Relaxed structures from a DFT study of Fe in place of Ti at the 180° domain wall on (100) in tetragonal PbTiO3

They can include metastable forms and reference structures, such as a clean host or a free molecule. Learned potentials proposed many of the starting structures, and made any amorphous part.

The defect with the wall at one place (FeO108Pb36Ti35, charge -1, net moment 5 μB), relaxed in r2SCAN+rVV10:
180
Lattice="8.2658 0 0 0 7.8106 0 0.0004 0.0001 35.1343" pbc="T T T"
O 2.021 1.863 0.006
O 6.155 1.863 0.006
Pb 4.095 4.105 -0.003
O 2.022 5.769 0.007
O 6.154 5.768 0.006
O 0.062 1.917 1.925
O 4.196 1.917 1.924
Ti 1.875 2.006 1.947
Ti 6.008 2.006 1.946
O 0.062 5.822 1.925
O 4.196 5.822 1.925
Ti 1.875 5.911 1.947
Ti 6.008 5.911 1.947
O 2.134 3.876 1.969
O 6.266 3.876 1.97
O 2.132 7.782 1.97
O 6.266 7.781 1.969
Pb 3.754 0.029 3.907
Pb 7.887 0.03 3.908
O 2.176 1.922 3.906
O 6.309 1.921 3.906
Pb 3.754 3.935 3.908
Pb 7.886 3.934 3.907
O 2.177 5.826 3.906
O 6.309 5.827 3.906
O 0.081 1.93 5.854
O 4.214 1.93 5.853
Ti 1.853 1.954 5.86
Ti 5.985 1.954 5.86
O 2.176 3.887 5.852
O 6.309 3.887 5.852
O 0.081 5.835 5.853
O 4.214 5.835 5.854
Ti 1.852 5.86 5.86
Ti 5.986 5.86 5.859
O 2.176 7.792 5.852
O 6.309 7.792 5.852
Pb 3.751 0.029 7.821
Pb 7.884 0.031 7.821
O 2.173 1.921 7.801
O 6.306 1.921 7.802
Pb 3.752 3.936 7.82
Pb 7.884 3.934 7.821
O 2.173 5.826 7.801
O 6.306 5.826 7.802
O 2.126 3.876 9.735
O 6.257 3.876 9.736
O 2.124 7.781 9.735
O 6.258 7.781 9.735
O 0.057 1.916 9.781
O 4.19 1.914 9.781
Ti 1.869 2.004 9.772
Ti 6.002 2.004 9.774
O 0.056 5.82 9.781
O 4.19 5.821 9.78
Ti 1.868 5.909 9.772
Ti 6.003 5.91 9.771
Pb 4.109 0.198 11.736
Pb 8.245 0.198 11.738
O 2.01 1.865 11.704
O 6.142 1.864 11.706
Pb 4.106 4.106 11.733
Pb 8.247 4.103 11.739
O 2.009 5.769 11.702
O 6.14 5.772 11.705
O 3.985 1.924 13.62
O 8.116 1.924 13.617
O 3.986 5.829 13.615
O 8.115 5.83 13.614
Ti 2.173 2.011 13.663
Ti 6.305 2.012 13.665
O 1.909 3.881 13.653
O 6.043 3.881 13.66
Ti 2.174 5.917 13.665
Ti 6.304 5.917 13.659
O 1.911 7.788 13.654
O 6.042 7.787 13.66
Pb 0.302 0.034 15.645
Pb 4.435 0.038 15.647
O 1.881 1.93 15.6
O 6.014 1.929 15.607
Pb 0.303 3.935 15.645
Pb 4.436 3.931 15.646
O 1.881 5.833 15.595
O 6.014 5.833 15.603
O 3.982 1.938 17.545
O 8.116 1.939 17.546
O 1.895 3.892 17.538
O 8.119 5.845 17.532
O 1.895 7.801 17.536
Ti 2.211 1.954 17.578
Ti 6.348 1.954 17.588
O 6.021 3.894 17.551
O 3.993 5.844 17.553
Ti 2.215 5.859 17.576
Ti 6.348 5.858 17.563
O 6.02 7.799 17.551
O 1.914 1.939 19.507
O 6.031 1.939 19.516
O 1.897 5.846 19.476
O 6.047 5.845 19.5
Pb 0.339 3.936 19.574
Pb 4.433 3.934 19.56
Pb 0.341 7.776 19.573
Pb 4.436 7.783 19.557
O 1.893 0.019 21.473
Ti 2.235 1.944 21.474
O 4.013 1.941 21.472
Ti 6.359 1.947 21.473
O 8.13 1.941 21.472
O 1.892 3.866 21.47
O 6.049 3.884 21.472
O 4.114 5.841 21.47
O 8.095 5.845 21.469
Fe 2.26 5.85 21.473
Ti 6.311 5.853 21.474
O 6.048 7.809 21.47
O 1.917 1.942 23.436
O 6.033 1.938 23.427
Pb 0.343 3.933 23.378
Pb 4.437 3.929 23.392
O 6.051 5.846 23.442
Pb 0.345 7.774 23.38
Pb 4.439 7.781 23.395
O 1.899 5.844 23.468
Ti 2.218 1.947 25.369
O 3.987 1.94 25.393
Ti 6.355 1.946 25.357
O 8.121 1.94 25.392
O 1.902 3.892 25.408
O 6.027 3.894 25.391
O 3.999 5.846 25.386
O 8.124 5.846 25.408
Ti 2.222 5.851 25.369
Ti 6.354 5.851 25.382
O 1.901 7.801 25.404
O 6.026 7.799 25.393
Pb 4.443 0.004 27.305
O 1.888 1.937 27.345
O 6.021 1.94 27.338
Pb 0.311 3.902 27.308
Pb 4.443 3.897 27.305
O 6.02 5.842 27.342
Pb 0.311 7.809 27.308
O 1.888 5.845 27.35
O 3.977 1.937 29.297
O 8.109 1.937 29.299
Ti 2.206 1.952 29.279
Ti 6.339 1.952 29.276
O 1.883 3.892 29.299
O 6.015 3.892 29.297
O 3.978 5.842 29.302
O 8.107 5.842 29.302
Ti 2.207 5.857 29.277
Ti 6.337 5.857 29.282
O 1.883 7.798 29.301
O 6.015 7.798 29.294
Pb 0.3 0.03 31.22
Pb 4.432 0.032 31.22
O 1.879 1.927 31.242
O 6.011 1.925 31.24
Pb 0.3 3.937 31.22
Pb 4.432 3.936 31.22
O 1.877 5.831 31.244
O 6.011 5.832 31.241
O 3.987 1.921 33.224
O 8.12 1.921 33.225
Ti 2.176 2.009 33.191
Ti 6.309 2.01 33.19
O 1.915 3.88 33.184
O 6.049 3.88 33.181
O 3.988 5.826 33.224
O 8.12 5.827 33.226
Ti 2.176 5.914 33.19
Ti 6.308 5.915 33.193
O 1.916 7.785 33.183
O 6.047 7.785 33.182
Pb 4.099 0.2 35.129
Pb 8.232 0.2 35.129
Pb 8.232 4.105 35.129

The defect with the wall at one place (FeO108Pb36Ti35, charge -1, net moment 5 μB), relaxed in r2SCAN+rVV10:
180
Lattice="8.2658 0 0 0 7.8106 0 0.0004 0.0001 35.1343" pbc="T T T"
Pb 4.089 0.196 0.03
Pb 8.226 0.199 0.025
Pb 4.089 4.104 0.028
Pb 8.229 4.103 0.022
O 0.087 1.924 1.91
O 4.222 1.924 1.905
O 2.163 3.882 1.943
O 6.296 3.882 1.95
O 0.087 5.83 1.904
O 4.224 5.83 1.904
Ti 6.035 5.917 1.948
O 2.164 7.789 1.943
O 6.296 7.787 1.949
Ti 1.899 2.011 1.953
Ti 6.034 2.012 1.953
Ti 1.898 5.917 1.954
Pb 3.771 0.034 3.934
Pb 7.904 0.039 3.937
O 2.192 1.929 3.89
O 6.324 1.929 3.897
Pb 3.77 3.936 3.933
Pb 7.903 3.931 3.936
O 2.192 5.834 3.884
O 6.324 5.833 3.893
O 0.091 1.938 5.835
O 4.222 1.94 5.837
O 2.178 3.893 5.826
O 6.318 3.894 5.842
O 0.08 5.844 5.841
O 4.22 5.845 5.821
O 2.178 7.802 5.826
O 6.318 7.799 5.841
Ti 1.862 1.953 5.868
Ti 5.99 1.954 5.877
Ti 1.857 5.859 5.865
Ti 5.991 5.859 5.853
O 2.158 1.941 7.796
O 6.308 1.938 7.806
Pb 7.904 3.934 7.849
O 2.176 5.846 7.765
O 6.29 5.846 7.79
Pb 7.902 7.784 7.847
Pb 3.732 3.935 7.862
Pb 3.732 7.774 7.862
O 2.18 0.02 9.76
O 0.06 1.941 9.761
Ti 1.839 1.944 9.763
O 4.208 1.941 9.76
Ti 5.979 1.946 9.763
O 2.18 3.866 9.761
O 6.289 3.884 9.761
O 4.244 5.848 9.761
O 8.225 5.841 9.761
Fe 1.812 5.85 9.763
Ti 6.028 5.852 9.763
O 6.292 7.81 9.761
O 2.155 1.942 11.726
O 6.304 1.939 11.717
Pb 3.729 3.932 11.668
Pb 7.901 3.93 11.682
O 6.287 5.846 11.732
Pb 3.729 7.771 11.669
Pb 7.9 7.782 11.685
O 2.174 5.847 11.758
Ti 5.983 1.946 13.646
O 0.085 1.94 13.682
Ti 1.855 1.945 13.656
O 4.217 1.942 13.681
O 2.171 3.893 13.695
O 6.311 3.894 13.682
O 0.074 5.846 13.675
O 4.215 5.847 13.697
Ti 1.85 5.85 13.659
Ti 5.985 5.851 13.671
O 2.171 7.802 13.696
O 6.312 7.799 13.682
Pb 7.896 0.005 15.594
O 2.185 1.94 15.634
O 6.317 1.939 15.628
Pb 3.761 3.901 15.597
Pb 7.896 3.897 15.594
O 2.184 5.845 15.639
O 6.318 5.844 15.632
Pb 3.761 7.808 15.597
O 0.096 1.938 17.586
O 4.23 1.938 17.588
Ti 1.867 1.952 17.568
Ti 6 1.952 17.565
O 2.189 3.893 17.59
O 6.324 3.892 17.584
O 0.094 5.843 17.591
O 4.232 5.843 17.591
Ti 1.865 5.857 17.567
Ti 6.002 5.857 17.571
O 2.19 7.799 17.588
O 6.324 7.799 17.585
Pb 3.773 0.029 19.508
Pb 7.907 0.031 19.508
O 2.195 1.926 19.531
O 6.329 1.927 19.529
Pb 3.773 3.936 19.509
Pb 7.907 3.935 19.508
O 2.197 5.834 19.532
O 6.328 5.832 19.531
O 0.086 1.921 21.514
O 4.22 1.922 21.514
Ti 1.898 2.009 21.48
Ti 6.031 2.01 21.479
O 2.158 3.88 21.471
O 6.292 3.88 21.471
O 0.086 5.828 21.514
O 4.22 5.827 21.515
Ti 1.897 5.915 21.479
Ti 6.032 5.914 21.481
O 2.16 7.786 21.474
O 6.292 7.785 21.47
Pb 4.103 0.2 23.415
Pb 8.235 0.201 23.417
O 2.054 1.866 23.429
O 6.187 1.862 23.429
Pb 4.103 4.106 23.418
Pb 8.24 4.105 23.42
O 2.054 5.768 23.429
O 6.187 5.771 23.429
O 4.011 1.917 25.35
O 8.144 1.918 25.348
O 4.011 5.822 25.349
O 8.144 5.822 25.349
Ti 2.199 2.006 25.37
Ti 6.332 2.007 25.37
O 1.941 3.877 25.393
O 6.074 3.877 25.391
Ti 2.199 5.913 25.37
Ti 6.332 5.912 25.37
O 1.941 7.782 25.392
O 6.075 7.782 25.395
Pb 0.319 0.033 27.331
Pb 4.453 0.033 27.329
O 1.897 1.921 27.33
O 6.031 1.923 27.33
Pb 0.32 3.938 27.331
Pb 4.452 3.938 27.33
O 1.897 5.827 27.33
O 6.03 5.825 27.33
O 3.993 1.929 29.277
O 8.125 1.93 29.278
Ti 2.221 1.956 29.283
Ti 6.353 1.956 29.284
O 1.898 3.887 29.275
O 6.03 3.887 29.277
O 3.993 5.835 29.277
O 8.125 5.835 29.277
Ti 2.221 5.862 29.283
Ti 6.353 5.862 29.283
O 1.897 7.792 29.276
O 6.031 7.792 29.275
Pb 0.321 0.033 31.244
Pb 4.455 0.033 31.244
O 1.901 1.921 31.225
O 6.033 1.92 31.226
Pb 0.321 3.938 31.244
Pb 4.455 3.938 31.244
O 1.9 5.825 31.225
O 6.034 5.826 31.225
O 4.016 1.916 33.205
O 8.149 1.915 33.204
Ti 2.204 2.004 33.195
Ti 6.336 2.005 33.197
O 1.948 3.876 33.159
O 6.082 3.876 33.158
O 4.017 5.821 33.203
O 8.149 5.821 33.205
Ti 2.205 5.91 33.195
Ti 6.336 5.91 33.195
O 1.948 7.782 33.158
O 6.082 7.781 33.16
O 2.062 1.866 35.128
O 6.201 1.866 35.13
O 2.066 5.771 35.126
O 6.198 5.771 35.129

The defect with the wall at one place (FeO108Pb36Ti35, charge -1, net moment 5 μB), relaxed in r2SCAN+rVV10:
180
Lattice="8.2658 0 0 0 7.8106 0 0.0004 0.0001 35.1343" pbc="T T T"
Pb 4.089 0.199 0.018
Pb 8.221 0.199 0.019
O 2.054 1.865 -0.002
O 6.186 1.864 -0.003
Pb 4.085 4.104 0.021
Pb 8.221 4.104 0.02
O 2.053 5.769 -0.002
O 6.186 5.771 -0.003
O 0.081 1.922 1.91
O 4.214 1.921 1.911
O 0.081 5.826 1.91
O 4.214 5.827 1.91
Ti 1.893 2.01 1.951
Ti 6.025 2.01 1.952
O 2.156 3.88 1.952
O 6.288 3.88 1.951
Ti 1.893 5.916 1.952
Ti 6.026 5.915 1.952
O 2.155 7.785 1.952
O 6.289 7.785 1.952
Pb 3.766 0.034 3.928
Pb 7.899 0.034 3.927
O 2.188 1.924 3.895
O 6.322 1.924 3.894
Pb 3.766 3.939 3.928
Pb 7.899 3.938 3.927
O 2.189 5.829 3.894
O 6.321 5.829 3.894
O 0.086 1.933 5.841
O 4.22 1.932 5.841
O 2.181 3.889 5.836
O 6.314 3.889 5.836
O 0.086 5.838 5.84
O 4.22 5.838 5.841
O 2.181 7.794 5.835
O 6.314 7.795 5.836
Ti 1.859 1.958 5.865
Ti 5.992 1.958 5.867
Ti 1.858 5.864 5.865
Ti 5.993 5.863 5.865
Pb 3.754 0.031 7.841
Pb 7.887 0.033 7.843
O 2.172 1.922 7.79
O 6.303 1.924 7.792
Pb 3.754 3.938 7.842
Pb 7.888 3.936 7.842
O 2.171 5.83 7.789
O 6.305 5.828 7.791
O 2.113 3.878 9.717
O 6.246 3.878 9.723
O 2.115 7.785 9.722
O 6.244 7.783 9.721
O 0.049 1.918 9.762
O 4.184 1.919 9.769
Ti 1.861 1.999 9.776
Ti 5.999 2.003 9.783
O 0.049 5.824 9.765
O 4.185 5.82 9.76
Ti 1.86 5.907 9.777
Ti 5.998 5.907 9.775
O 1.983 1.882 11.698
O 6.119 1.873 11.704
O 1.995 5.774 11.692
O 6.112 5.782 11.699
Pb 0.011 0.188 11.775
Pb 4.145 0.19 11.758
Pb 0.025 4.08 11.772
Pb 4.136 4.09 11.754
O 3.979 1.929 13.607
O 8.109 1.931 13.608
O 1.901 3.886 13.636
O 6.035 3.888 13.649
O 3.987 5.832 13.619
O 8.114 5.84 13.591
O 1.903 7.797 13.632
O 6.028 7.791 13.649
Ti 2.172 2.009 13.672
Ti 6.301 2.018 13.681
Ti 2.173 5.917 13.67
Ti 6.303 5.918 13.654
O 1.898 1.932 15.599
O 6.014 1.928 15.61
O 1.879 5.84 15.569
O 6.034 5.838 15.593
Pb 0.323 -0.001 15.682
Pb 4.421 0.013 15.665
Pb 0.317 3.97 15.684
Pb 4.408 3.983 15.678
O 4.098 5.83 17.547
O 1.878 0.022 17.563
O 6.029 0 17.562
O 3.999 1.943 17.558
O 8.115 1.94 17.558
Ti 2.22 1.952 17.572
Ti 6.343 1.958 17.57
O 1.877 3.868 17.56
O 6.037 3.886 17.561
O 8.082 5.847 17.555
Fe 2.244 5.859 17.573
Ti 6.296 5.865 17.573
O 1.905 1.944 19.528
O 6.021 1.94 19.518
Pb 0.335 3.936 19.486
Pb 4.43 3.933 19.501
O 6.038 5.848 19.532
Pb 0.337 7.778 19.487
Pb 4.433 7.791 19.51
O 1.889 5.848 19.56
Ti 2.212 1.946 21.468
O 3.981 1.942 21.481
Ti 6.349 1.947 21.459
O 8.115 1.944 21.482
O 1.895 3.895 21.495
O 6.02 3.897 21.478
O 3.993 5.848 21.475
O 8.116 5.849 21.497
Ti 2.217 5.851 21.467
Ti 6.347 5.851 21.481
O 1.895 7.804 21.493
O 6.018 7.801 21.478
O 1.887 1.942 23.435
O 6.019 1.943 23.427
Pb 0.31 3.897 23.414
Pb 4.442 3.892 23.415
O 1.887 5.848 23.44
O 6.019 5.848 23.432
Pb 0.31 7.803 23.414
Pb 4.441 7.808 23.415
Ti 2.209 1.943 25.376
O 3.979 1.942 25.381
Ti 6.343 1.943 25.375
O 8.112 1.942 25.384
O 1.887 3.894 25.388
O 6.018 3.894 25.383
Ti 2.211 5.848 25.375
O 3.981 5.847 25.386
Ti 6.341 5.848 25.38
O 8.11 5.847 25.386
O 1.887 7.801 25.389
O 6.019 7.8 25.382
O 1.884 1.94 27.334
O 6.017 1.939 27.331
Pb 0.309 3.9 27.327
Pb 4.44 3.898 27.328
O 1.882 5.844 27.335
O 6.017 5.845 27.333
Pb 0.309 7.803 27.327
Pb 4.44 7.805 27.328
Ti 2.209 1.949 29.285
O 3.98 1.937 29.287
Ti 6.343 1.949 29.285
O 8.113 1.937 29.288
O 1.887 3.892 29.283
O 6.019 3.892 29.28
O 3.98 5.842 29.287
O 8.113 5.842 29.289
Ti 2.21 5.854 29.285
Ti 6.343 5.854 29.287
O 1.886 7.797 29.282
O 6.019 7.797 29.28
Pb 0.31 0.028 31.24
Pb 4.443 0.028 31.24
O 1.889 1.925 31.232
O 6.022 1.925 31.23
Pb 0.311 3.933 31.241
Pb 4.443 3.933 31.24
O 1.889 5.831 31.232
O 6.022 5.83 31.23
O 4.006 1.918 33.209
O 8.138 1.918 33.211
Ti 2.193 2.006 33.195
Ti 6.326 2.006 33.196
O 1.938 3.878 33.166
O 6.071 3.878 33.165
O 4.006 5.824 33.21
O 8.138 5.823 33.21
Ti 2.193 5.911 33.196
Ti 6.326 5.911 33.197
O 1.938 7.783 33.167
O 6.07 7.783 33.164

The defect with the wall at one place (FeO108Pb36Ti35, charge -1, net moment 5 μB), relaxed in r2SCAN+rVV10:
180
Lattice="8.2658 0 0 0 7.8106 0 0.0004 0.0001 35.1343" pbc="T T T"
Pb 4.101 0.201 0.011
Pb 8.233 0.201 0.011
O 2.048 1.867 -0.001
O 6.181 1.866 -0.001
Pb 4.1 4.106 0.011
Pb 8.235 4.107 0.01
O 2.048 5.771 -0.001
O 6.181 5.772 -0.001
O 0.085 1.922 1.914
O 4.218 1.922 1.915
Ti 1.897 2.01 1.949
Ti 6.03 2.01 1.95
O 0.085 5.828 1.914
O 4.218 5.828 1.914
Ti 1.897 5.915 1.95
Ti 6.03 5.915 1.949
O 2.158 3.881 1.956
O 6.29 3.881 1.956
O 2.158 7.786 1.956
O 6.291 7.786 1.956
Pb 3.777 0.03 3.919
Pb 7.91 0.03 3.919
O 2.198 1.926 3.897
O 6.332 1.926 3.897
Pb 3.777 3.935 3.919
Pb 7.91 3.935 3.919
O 2.199 5.832 3.897
O 6.332 5.831 3.897
O 0.104 1.936 5.839
O 4.236 1.936 5.838
O 2.198 3.891 5.84
O 6.331 3.891 5.841
O 0.104 5.841 5.838
O 4.237 5.841 5.838
O 2.198 7.796 5.842
O 6.331 7.796 5.84
Ti 1.875 1.951 5.861
Ti 6.007 1.951 5.863
Ti 1.875 5.856 5.862
Ti 6.008 5.856 5.861
O 2.197 1.937 7.795
O 6.329 1.934 7.794
Pb 3.774 3.905 7.832
Pb 7.906 3.903 7.83
O 2.197 5.838 7.794
O 6.33 5.84 7.793
Pb 3.774 7.809 7.831
Pb 7.906 7.809 7.83
O 0.097 1.935 9.746
O 2.192 3.889 9.74
O 6.322 3.888 9.735
O 0.097 5.84 9.746
O 4.231 5.839 9.744
O 2.191 7.795 9.732
O 6.322 7.794 9.736
Ti 1.867 1.95 9.77
O 4.229 1.933 9.751
Ti 6.002 1.95 9.775
Ti 1.867 5.856 9.772
Ti 6.003 5.854 9.771
Pb 3.775 0.033 11.742
Pb 7.894 0.031 11.749
O 2.181 1.917 11.695
O 6.316 1.922 11.695
Pb 3.773 3.935 11.747
O 2.19 5.835 11.691
O 6.313 5.826 11.692
Pb 7.894 3.928 11.751
O 2.135 3.878 13.61
O 6.257 3.873 13.617
O 2.14 7.788 13.637
O 6.26 7.779 13.618
O 0.063 1.917 13.667
O 4.203 1.898 13.671
Ti 1.864 2.002 13.671
Ti 6.016 2.005 13.7
O 0.058 5.828 13.662
O 4.205 5.828 13.678
Ti 1.867 5.904 13.675
Ti 6.025 5.908 13.684
Pb 4.073 0.177 15.608
O 2.027 1.88 15.604
O 6.136 1.861 15.617
O 2.033 5.767 15.576
O 6.155 5.782 15.602
Pb 0.058 0.155 15.718
Pb 0.05 4.123 15.73
Pb 4.069 4.153 15.658
O 4.003 1.921 17.547
O 8.116 1.926 17.524
Ti 6.299 2.01 17.547
O 4.096 5.797 17.517
O 8.08 5.822 17.529
Ti 6.239 5.927 17.548
O 1.877 0.023 17.565
Ti 2.194 1.984 17.574
O 1.893 3.865 17.571
O 6.066 3.87 17.593
Fe 2.197 5.9 17.582
O 6.056 7.796 17.594
Pb 0.319 0 19.485
Pb 4.43 0.029 19.518
O 1.891 1.936 19.532
O 6.008 1.926 19.53
Pb 0.309 3.969 19.483
Pb 4.426 3.964 19.492
O 6.021 5.836 19.54
O 1.876 5.846 19.562
O 3.968 1.938 21.482
O 8.106 1.944 21.482
Ti 2.197 1.958 21.466
Ti 6.338 1.959 21.455
O 1.881 3.897 21.498
O 6.01 3.896 21.489
O 3.979 5.847 21.482
O 8.104 5.848 21.492
Ti 2.204 5.861 21.468
Ti 6.333 5.861 21.471
O 1.879 7.805 21.498
O 6.006 7.801 21.488
Pb 0.298 0.002 23.41
Pb 4.431 0.006 23.413
O 1.874 1.943 23.438
O 6.008 1.941 23.433
Pb 0.297 3.906 23.411
Pb 4.432 3.902 23.411
O 1.873 5.848 23.442
O 6.008 5.847 23.437
Ti 2.199 1.948 25.375
O 3.969 1.943 25.386
Ti 6.333 1.948 25.372
O 8.102 1.943 25.388
O 1.876 3.896 25.393
O 6.009 3.896 25.389
O 3.97 5.848 25.39
O 8.101 5.848 25.391
Ti 2.2 5.853 25.374
Ti 6.332 5.853 25.376
O 1.876 7.802 25.392
O 6.009 7.802 25.39
O 1.876 1.941 27.337
O 6.008 1.941 27.336
Pb 0.299 3.905 27.323
Pb 4.432 3.904 27.322
O 1.874 5.846 27.338
O 6.008 5.845 27.337
Pb 0.299 7.809 27.323
Pb 4.432 7.81 27.323
O 3.974 1.939 29.291
O 8.106 1.939 29.291
Ti 2.203 1.953 29.283
Ti 6.336 1.953 29.282
O 1.88 3.894 29.287
O 6.012 3.894 29.286
O 3.974 5.844 29.291
O 8.106 5.844 29.292
Ti 2.203 5.858 29.283
Ti 6.335 5.858 29.284
O 1.879 7.799 29.287
O 6.012 7.799 29.285
Pb 0.305 0.032 31.234
Pb 4.438 0.032 31.234
O 1.883 1.927 31.234
O 6.017 1.927 31.233
Pb 0.305 3.937 31.234
Pb 4.438 3.937 31.234
O 1.883 5.832 31.234
O 6.016 5.833 31.234
O 4.002 1.921 33.214
O 8.135 1.921 33.214
Ti 2.19 2.009 33.194
Ti 6.323 2.009 33.194
O 1.931 3.88 33.17
O 6.065 3.88 33.17
O 4.002 5.826 33.214
O 8.135 5.826 33.214
Ti 2.19 5.914 33.194
Ti 6.322 5.914 33.194
O 1.932 7.786 33.17
O 6.064 7.786 33.17

The defect with the wall at one place (FeO108Pb36Ti35, charge -1, net moment 5 μB), relaxed in r2SCAN+rVV10:
180
Lattice="8.2658 0 0 0 7.8106 0 0.0004 0.0001 35.1343" pbc="T T T"
O 2.013 1.868 0.007
O 6.146 1.867 0.007
O 2.013 5.771 0.007
O 6.146 5.772 0.007
O 0.063 1.92 1.929
O 4.196 1.92 1.929
Ti 1.875 2.008 1.942
Ti 6.008 2.008 1.942
O 0.063 5.825 1.928
O 4.196 5.826 1.929
Ti 1.875 5.913 1.942
Ti 6.008 5.913 1.942
O 2.132 3.88 1.974
O 6.265 3.88 1.974
O 2.132 7.785 1.973
O 6.265 7.785 1.974
Pb 3.763 0.03 3.896
Pb 7.896 0.031 3.897
O 2.184 1.927 3.907
O 6.317 1.927 3.908
Pb 3.762 3.936 3.896
Pb 7.896 3.935 3.897
O 2.184 5.833 3.907
O 6.317 5.832 3.908
O 4.23 5.844 5.85
O 0.097 1.939 5.851
O 4.23 1.939 5.85
Ti 1.868 1.952 5.853
Ti 6 1.952 5.853
O 2.191 3.893 5.856
O 6.324 3.893 5.857
O 0.097 5.844 5.851
Ti 1.867 5.857 5.853
Ti 6.001 5.857 5.852
O 2.191 7.799 5.857
O 6.324 7.799 5.858
O 2.197 1.942 7.804
O 6.331 1.941 7.806
Pb 3.774 3.903 7.809
Pb 7.907 3.902 7.809
O 2.199 5.846 7.803
O 6.331 5.846 7.804
Pb 3.774 7.807 7.809
Pb 7.907 7.808 7.808
O 0.106 1.944 9.755
Ti 1.877 1.947 9.76
O 4.239 1.944 9.753
Ti 6.008 1.947 9.763
O 2.199 3.897 9.751
O 6.333 3.896 9.754
O 0.105 5.848 9.752
O 4.241 5.849 9.751
Ti 1.875 5.852 9.761
Ti 6.01 5.852 9.759
O 2.199 7.803 9.751
O 6.332 7.802 9.754
Pb 7.912 0.004 11.719
O 2.204 1.945 11.703
O 6.335 1.942 11.708
Pb 3.78 3.905 11.72
Pb 7.912 3.9 11.721
O 2.205 5.85 11.698
O 6.335 5.848 11.704
Pb 3.78 7.81 11.721
O 2.199 3.898 13.644
O 4.242 5.85 13.649
O 2.2 7.807 13.644
O 0.112 1.939 13.658
O 4.24 1.945 13.66
Ti 1.883 1.957 13.668
Ti 6.007 1.958 13.68
O 6.336 3.897 13.655
O 0.101 5.848 13.659
Ti 1.875 5.861 13.667
Ti 6.013 5.86 13.663
O 6.341 7.802 13.655
Pb 7.918 0.028 15.613
O 2.191 1.938 15.608
O 6.34 1.927 15.611
Pb 3.771 3.967 15.646
Pb 7.921 3.963 15.638
O 2.206 5.847 15.577
O 6.328 5.839 15.601
Pb 3.761 7.809 15.645
O 6.284 3.872 17.549
O 6.294 7.798 17.549
O 2.206 0.024 17.578
O 0.081 1.922 17.594
O 4.234 1.928 17.617
Ti 1.89 1.983 17.561
Ti 6.05 2.01 17.587
O 2.193 3.866 17.571
O 4.269 5.826 17.613
O 8.255 5.8 17.625
Fe 1.889 5.9 17.554
Ti 6.11 5.927 17.587
Pb 4.023 0.15 19.414
Pb 4.028 4.116 19.4
Pb 0.004 0.175 19.52
O 2.06 1.883 19.536
O 6.218 1.863 19.523
Pb 0.011 4.151 19.471
O 6.198 5.783 19.538
O 2.052 5.768 19.563
Ti 6.335 2.003 21.435
O 4.019 1.917 21.476
O 8.147 1.9 21.471
Ti 2.218 2 21.462
O 1.95 3.878 21.533
O 6.093 3.874 21.526
O 4.025 5.829 21.48
O 8.145 5.828 21.464
Ti 2.216 5.902 21.461
Ti 6.325 5.905 21.451
O 1.945 7.788 21.505
O 6.09 7.78 21.523
Pb 0.305 0.03 23.39
Pb 4.452 0.029 23.381
O 1.9 1.917 23.446
O 6.031 1.922 23.446
Pb 0.308 3.932 23.385
Pb 4.453 3.926 23.378
O 6.034 5.828 23.448
O 1.891 5.837 23.451
Ti 2.211 1.948 25.365
O 3.982 1.936 25.396
Ti 6.343 1.948 25.36
O 8.115 1.934 25.391
O 1.887 3.889 25.402
O 6.023 3.889 25.408
O 3.982 5.84 25.395
O 8.113 5.84 25.398
Ti 2.211 5.854 25.364
Ti 6.342 5.853 25.363
O 1.888 7.796 25.412
O 6.022 7.795 25.408
O 1.879 1.939 27.346
O 6.012 1.936 27.347
Pb 0.301 3.904 27.299
Pb 4.435 3.902 27.3
O 1.878 5.838 27.347
O 6.011 5.841 27.348
Pb 0.301 7.808 27.301
Pb 4.435 7.808 27.299
O 3.968 1.937 29.303
O 8.102 1.937 29.303
Ti 2.197 1.952 29.274
Ti 6.33 1.951 29.273
O 1.874 3.892 29.304
O 6.007 3.892 29.303
O 3.968 5.842 29.304
O 8.101 5.842 29.303
Ti 2.197 5.856 29.274
Ti 6.33 5.856 29.274
O 1.874 7.797 29.301
O 6.008 7.797 29.303
Pb 0.291 0.03 31.211
Pb 4.425 0.031 31.211
O 1.87 1.926 31.244
O 6.003 1.927 31.245
Pb 0.291 3.936 31.212
Pb 4.425 3.935 31.212
O 1.87 5.834 31.245
O 6.003 5.833 31.245
O 3.981 1.924 33.228
O 8.114 1.924 33.228
Ti 2.169 2.011 33.187
Ti 6.302 2.011 33.186
O 1.907 3.882 33.186
O 6.04 3.882 33.188
O 3.981 5.829 33.228
O 8.114 5.829 33.228
Ti 2.169 5.917 33.187
Ti 6.302 5.917 33.186
O 1.907 7.787 33.188
O 6.04 7.787 33.188
Pb 4.107 0.2 35.118
Pb 8.239 0.2 35.119
Pb 4.106 4.105 35.118
Pb 8.239 4.105 35.118
